Relaxed structures: Cr(110) on Mo2C(111) (ζ-Fe2N structure)

The metal film is strained to fit the substrate, and the learned potential PET-MAD placed it. DFT then relaxed the substrate's upper half and the film's two nearest planes, with the rest of the film rigid.

The substrate's slab alone (12 C and 24 Mo atoms), relaxed in r2SCAN+rVV10:
36
Lattice="7.0197 0 0 -3.1715 6.9775 0 0 0 26.7196" pbc="T T F"
Mo 2.748 0.836 5.5
Mo 5.554 0.463 6.064
C 4.188 2.102 6.064
C 2.575 5.329 6.086
Mo -2.413 5.487 6.278
Mo 0.549 5.262 6.609
C 0.608 3.217 6.891
Mo 2.688 3.382 6.91
C -0.928 6.743 7.039
Mo 5.583 3.144 7.264
Mo 0.728 1.204 7.472
Mo 3.727 0.91 8.03
Mo 2.688 6.031 8.271
Mo -1.433 5.739 8.809
Mo 0.778 3.809 9.06
C 0.285 0.193 9.286
C -1.3 3.682 9.286
Mo 3.641 3.549 9.51
Mo 5.91 1.666 9.886
C 3.814 1.529 10.08
C 2.188 4.955 10.085
Mo 1.722 1.366 10.323
Mo 0.775 6.442 10.542
Mo 3.65 6.126 11.07
Mo -1.232 4.29 11.321
Mo 1.766 3.978 11.905
Mo 3.938 2.049 12.102
C 0.252 5.431 12.305
Mo -0.191 1.809 12.451
C 1.894 1.97 12.482
Mo -1.226 6.903 12.749
Mo 1.736 6.679 13.077
C 5.337 3.108 13.289
Mo 3.956 4.731 13.289
C 3.766 6.837 13.263
Mo -0.244 4.37 13.855

The strained film alone (32 Cr atoms), relaxed in r2SCAN+rVV10:
32
Lattice="7.0197 0 0 -3.1715 6.9775 0 0 0 26.7196" pbc="T T F"
Cr -0.195 0.867 15.892
Cr 2.041 1.739 15.892
Cr 4.277 2.611 15.892
Cr -0.507 3.484 15.892
Cr 1.729 4.356 15.892
Cr 3.965 5.228 15.892
Cr -0.819 6.1 15.892
Cr 1.417 6.972 15.892
Cr 3.315 0.867 18.003
Cr 5.551 1.739 18.003
Cr 0.767 2.612 18.003
Cr 3.003 3.484 18.003
Cr -1.781 4.356 18.003
Cr 0.455 5.228 18.003
Cr 2.691 6.1 18.003
Cr -2.093 6.973 18.003
Cr -0.195 0.867 20.116
Cr 2.041 1.739 20.116
Cr 4.277 2.612 20.116
Cr -0.507 3.484 20.116
Cr 1.729 4.356 20.116
Cr 3.965 5.228 20.116
Cr -0.819 6.1 20.116
Cr 1.417 6.973 20.116
Cr 3.314 0.867 22.199
Cr 5.55 1.739 22.199
Cr 0.767 2.612 22.199
Cr 3.003 3.484 22.199
Cr -1.781 4.356 22.199
Cr 0.455 5.228 22.199
Cr 2.691 6.1 22.199
Cr -2.093 6.973 22.199
